Relaxed structures: Cm ScAl3N4(010) [wurtzite (11-20)] on F-43m GaAs(110)

2 cells of ScAl3N4(010) on 5 of GaAs(110), with [001] along [001]; the film is strained by +1.0% and −1.2% in the plane and +0.2% along its normal. The learned potential PET-MAD placed the film on the substrate, for up to three pairs of terminations. DFT then relaxed up to 6 Å on each side of the interface, with the rest of the substrate held and the rest of the film rigid, and the same atoms of each slab alone.

The strained slab of Cm ScAl3N4(010) [wurtzite (11-20)] alone (72 Al, 96 N and 24 Sc atoms), relaxed in r2SCAN+rVV10:
192
Lattice="0 5.6497 0 -19.9747 0 0 0 0 32" pbc="T T F"
N -17.679 0.919 7.038
N -7.692 0.919 7.038
Sc -12.066 2.772 6.973
Sc -2.079 2.772 6.973
N -12.544 0.841 7.306
N -2.557 0.841 7.306
N -15.057 2.616 7.348
N -5.069 2.616 7.348
Al -16.858 2.465 7.421
Al -6.871 2.465 7.421
N -10.142 2.695 7.358
N -0.155 2.695 7.358
Al -19.424 1.056 7.467
Al -9.436 1.056 7.467
Al -14.308 0.98 7.584
Al -4.321 0.98 7.584
Sc -17.067 5.471 8.642
Sc -7.08 5.471 8.642
N -12.614 3.776 8.664
N -2.627 3.776 8.664
N -17.558 3.479 8.802
N -7.571 3.479 8.802
Al -19.465 3.611 8.81
Al -9.478 3.611 8.81
Al -14.473 3.662 8.8
Al -4.486 3.662 8.8
Al -11.937 5.511 8.766
N -9.986 5.496 8.817
Al -1.95 5.511 8.766
N 0.001 5.496 8.817
N -14.992 5.493 8.863
N -5.005 5.493 8.863
N -17.586 0.889 10.321
N -7.599 0.889 10.321
Sc -12.036 2.673 10.293
Sc -2.048 2.673 10.293
N -12.51 0.653 10.415
N -2.523 0.653 10.415
Al -19.462 0.827 10.426
Al -9.475 0.827 10.426
Al -16.931 2.631 10.404
N -14.965 2.64 10.415
Al -6.943 2.631 10.404
N -4.977 2.64 10.415
N -19.948 2.683 10.428
N -9.961 2.683 10.428
Al -14.41 0.746 10.464
Al -4.423 0.746 10.464
N -17.493 3.472 11.996
N -7.506 3.472 11.996
Al -19.396 3.569 12.003
Al -14.457 3.617 12.006
Al -9.409 3.569 12.003
Al -4.47 3.617 12.006
N -12.583 3.707 11.96
N -2.596 3.707 11.96
Al -11.924 5.448 11.99
Al -1.937 5.448 11.99
N -19.95 5.458 11.996
Sc -17.026 5.486 11.962
N -14.948 5.477 12.024
N -9.963 5.458 11.996
Sc -7.038 5.486 11.962
N -4.961 5.477 12.024
Al -14.387 0.739 13.593
N -12.48 0.651 13.593
Al -4.399 0.739 13.593
N -2.493 0.651 13.593
Al -19.464 0.791 13.592
Al -9.476 0.791 13.592
N -17.602 0.89 13.593
N -7.614 0.89 13.593
Al -16.929 2.618 13.593
N -14.969 2.621 13.592
Al -6.942 2.618 13.593
N -4.982 2.621 13.592
N -19.912 2.664 13.593
Sc -12.004 2.66 13.593
N -9.924 2.664 13.593
Sc -2.016 2.66 13.593
N -17.474 3.476 15.197
N -7.486 3.476 15.197
Al -19.38 3.563 15.197
Al -14.47 3.616 15.196
Al -9.393 3.563 15.197
Al -4.483 3.616 15.196
N -12.608 3.715 15.197
N -2.621 3.715 15.197
N -19.963 5.446 15.196
Al -11.935 5.443 15.197
N -9.976 5.446 15.196
Al -1.948 5.443 15.197
Sc -16.997 5.484 15.197
N -14.918 5.489 15.197
Sc -7.01 5.484 15.197
N -4.931 5.489 15.197
Al -14.387 0.739 16.801
N -12.48 0.651 16.801
Al -4.399 0.739 16.801
N -2.493 0.651 16.801
Al -19.464 0.791 16.8
Al -9.476 0.791 16.8
N -17.602 0.89 16.801
N -7.614 0.89 16.801
Al -16.929 2.618 16.801
N -14.969 2.621 16.8
Al -6.942 2.618 16.801
N -4.982 2.621 16.8
N -19.912 2.664 16.801
Sc -12.004 2.66 16.801
N -9.924 2.664 16.801
Sc -2.016 2.66 16.801
N -17.474 3.476 18.405
N -7.486 3.476 18.405
Al -19.38 3.563 18.405
Al -14.47 3.616 18.404
Al -9.393 3.563 18.405
Al -4.483 3.616 18.404
N -12.608 3.715 18.405
N -2.621 3.715 18.405
N -19.963 5.446 18.404
Al -11.935 5.443 18.405
N -9.976 5.446 18.404
Al -1.948 5.443 18.405
Sc -16.997 5.484 18.405
N -14.918 5.489 18.405
Sc -7.01 5.484 18.405
N -4.931 5.489 18.405
Al -14.387 0.739 20.009
N -12.48 0.651 20.009
Al -4.399 0.739 20.009
N -2.493 0.651 20.009
Al -19.464 0.791 20.008
Al -9.476 0.791 20.008
N -17.602 0.89 20.009
N -7.614 0.89 20.009
Al -16.929 2.618 20.009
N -14.969 2.621 20.008
Al -6.942 2.618 20.009
N -4.982 2.621 20.008
N -19.912 2.664 20.009
Sc -12.004 2.66 20.009
N -9.924 2.664 20.009
Sc -2.016 2.66 20.009
N -17.488 3.484 21.598
N -7.5 3.484 21.598
Al -19.392 3.577 21.556
Al -14.465 3.636 21.569
Al -9.405 3.577 21.556
Al -4.478 3.636 21.569
Al -11.941 5.445 21.597
Al -1.954 5.445 21.597
N -19.96 5.462 21.596
N -14.939 5.5 21.577
N -9.973 5.462 21.596
N -4.952 5.5 21.577
N -12.589 3.7 21.662
N -2.602 3.7 21.662
Sc -17.014 5.506 21.663
Sc -7.027 5.506 21.663
N -19.967 2.657 23.148
N -9.979 2.657 23.148
N -12.556 0.64 23.204
N -2.569 0.64 23.204
Al -19.455 0.825 23.2
Al -14.466 0.774 23.205
Al -9.468 0.825 23.2
Al -4.479 0.774 23.205
Al -16.927 2.678 23.239
N -14.969 2.663 23.19
Al -6.939 2.678 23.239
N -4.982 2.663 23.19
N -17.593 0.929 23.321
N -7.605 0.929 23.321
Sc -12.061 2.641 23.343
Sc -2.074 2.641 23.343
Al -19.294 3.785 24.434
Al -9.306 3.785 24.434
Al -14.415 3.873 24.538
Al -4.428 3.873 24.538
Al -11.85 5.27 24.568
Al -1.862 5.27 24.568
N -17.53 3.629 24.724
N -7.543 3.629 24.724
N -10.044 5.429 24.658
N -0.057 5.429 24.658
N -15.121 5.512 24.666
N -5.134 5.512 24.666
N -12.669 3.725 24.943
N -2.681 3.725 24.943
Sc -17.061 5.567 25.017
Sc -7.074 5.567 25.017
